Relaxed structures: Cmce Ba5Sb4(100) on Fm-3m BaS(100)

1 cell of Ba5Sb4(100) on 4 of BaS(100), with [001] along [011]; the film is strained by −0.3% and −0.8% in the plane and +0.4% along its normal. The learned potential PET-MAD placed the film on the substrate, for up to three pairs of terminations. DFT then relaxed up to 6 Å on each side of the interface, with the rest of the substrate held and the rest of the film rigid, and the same atoms of each slab alone.

The interface (54 Ba, 24 S and 24 Sb atoms), relaxed in r2SCAN+rVV10:
102
Lattice="9.034 0 0 0 9.034 0 0 0 57.6" pbc="T T F"
S 0.002 0.002 7.011
S 4.519 0.002 7.011
Ba 2.262 2.259 7.005
Ba 6.779 2.259 7.005
S 0.002 4.519 7.011
S 4.519 4.519 7.011
Ba 2.262 6.776 7.005
Ba 6.779 6.776 7.005
Ba 0.004 0.004 10.145
Ba 4.521 0.004 10.145
S 2.26 2.264 10.137
S 6.777 2.264 10.137
Ba 0.004 4.521 10.145
Ba 4.521 4.521 10.145
S 2.26 6.781 10.137
S 6.777 6.781 10.137
S 0 0 13.354
S 4.517 0 13.354
Ba 2.259 2.259 13.354
Ba 6.775 2.259 13.354
S 0 4.517 13.354
S 4.517 4.517 13.354
Ba 2.259 6.775 13.354
Ba 6.775 6.775 13.354
Ba 0 0 16.548
Ba 4.517 0 16.548
S 2.259 2.259 16.548
S 6.775 2.259 16.548
Ba 0 4.517 16.548
Ba 4.517 4.517 16.548
S 2.259 6.775 16.548
S 6.775 6.775 16.548
S 4.515 0.001 19.68
S 9.033 4.519 19.68
Ba 2.254 2.257 19.759
Ba 6.774 2.26 19.759
S 4.516 4.517 19.764
Ba 2.26 6.774 19.761
Ba 6.775 6.778 19.76
S -0.001 9.033 19.765
Ba 9.033 -0.001 22.825
Ba 4.516 4.514 22.823
Ba 4.516 0.004 22.892
Ba 9.03 4.518 22.892
S 2.222 2.23 22.968
S 6.746 2.29 22.969
S 2.292 6.744 22.98
S 6.801 6.809 22.972
Sb 4.509 0.022 26.157
Sb 9.026 4.537 26.158
Ba 1.694 1.721 26.607
Ba 6.217 2.83 26.616
Ba 2.81 6.237 26.581
Ba 7.322 7.348 26.607
Sb 8.016 1.032 29.244
Sb 3.501 3.518 29.243
Sb 5.525 5.547 29.241
Sb 1.007 8.038 29.237
Ba 4.509 0.011 29.451
Ba 0 4.538 29.454
Ba 1.5 1.557 31.934
Ba 6.013 2.988 31.934
Ba 3.013 6.079 31.937
Ba 7.525 7.516 31.938
Sb 4.513 0.017 32.882
Sb 9.031 4.535 32.878
Sb 9.028 0.018 34.709
Sb 4.514 4.535 34.703
Ba 3.01 1.564 35.646
Ba 7.522 2.998 35.648
Ba 1.506 6.075 35.653
Ba 6.013 7.505 35.652
Ba 9.03 0.02 38.263
Sb 5.524 1.045 38.263
Sb 1.03 3.525 38.265
Ba 4.514 4.533 38.263
Sb 7.996 5.545 38.263
Sb 3.5 8.024 38.26
Ba 3.013 1.562 40.877
Ba 7.525 2.999 40.878
Ba 1.5 6.074 40.874
Ba 6.013 7.505 40.875
Sb 9.031 0.018 41.819
Sb 4.513 4.534 41.822
Sb 4.514 0.018 43.643
Sb 9.028 4.535 43.65
Ba 1.506 1.558 44.593
Ba 6.013 2.989 44.592
Ba 3.01 6.081 44.586
Ba 7.522 7.515 44.589
Ba 4.514 0.016 47.147
Ba 9.027 4.535 47.144
Sb 8.016 1.039 47.233
Sb 3.499 3.521 47.227
Sb 5.53 5.55 47.232
Sb 1.015 8.031 47.234
Ba 1.665 1.689 49.747
Ba 6.178 2.868 49.743
Ba 7.364 7.386 49.744
Ba 2.845 6.2 49.751
Sb 4.513 0.017 50.648
Sb 9.028 4.534 50.652

The strained slab of Cmce Ba5Sb4(100) alone (30 Ba and 24 Sb atoms), relaxed in r2SCAN+rVV10:
54
Lattice="9.034 0 0 0 9.034 0 0 0 38.4" pbc="T T F"
Sb 4.512 0.019 6.849
Sb 9.028 4.537 6.849
Ba 1.634 1.66 7.665
Ba 6.152 2.897 7.666
Ba 2.874 6.174 7.663
Ba 7.391 7.415 7.663
Sb 8.014 1.036 10.229
Sb 3.497 3.52 10.231
Sb 5.527 5.552 10.229
Sb 1.01 8.038 10.229
Ba 4.512 0.018 10.295
Ba 9.029 4.538 10.299
Ba 1.5 1.559 12.87
Ba 6.013 2.989 12.87
Ba 3.013 6.08 12.873
Ba 7.525 7.517 12.874
Sb 4.513 0.019 13.818
Sb 9.031 4.537 13.815
Sb 9.027 0.019 15.645
Sb 4.514 4.537 15.639
Ba 3.01 1.566 16.582
Ba 7.522 2.999 16.584
Ba 1.506 6.077 16.589
Ba 6.013 7.507 16.588
Ba 9.029 0.021 19.199
Sb 5.524 1.046 19.199
Sb 1.03 3.527 19.201
Ba 4.513 4.534 19.199
Sb 7.996 5.546 19.199
Sb 3.5 8.025 19.196
Ba 3.013 1.563 21.813
Ba 7.525 3 21.814
Ba 1.5 6.076 21.81
Ba 6.013 7.506 21.811
Sb 9.031 0.02 22.755
Sb 4.513 4.536 22.758
Sb 4.514 0.019 24.579
Sb 9.027 4.536 24.586
Ba 1.506 1.56 25.529
Ba 6.013 2.99 25.529
Ba 3.01 6.083 25.523
Ba 7.522 7.516 25.525
Ba 4.514 0.017 28.083
Ba 9.027 4.536 28.08
Sb 8.016 1.04 28.169
Sb 3.499 3.523 28.163
Sb 5.53 5.552 28.169
Sb 1.015 8.033 28.17
Ba 1.665 1.69 30.683
Ba 6.178 2.87 30.679
Ba 2.845 6.202 30.687
Ba 7.364 7.387 30.68
Sb 4.513 0.018 31.584
Sb 9.028 4.535 31.588
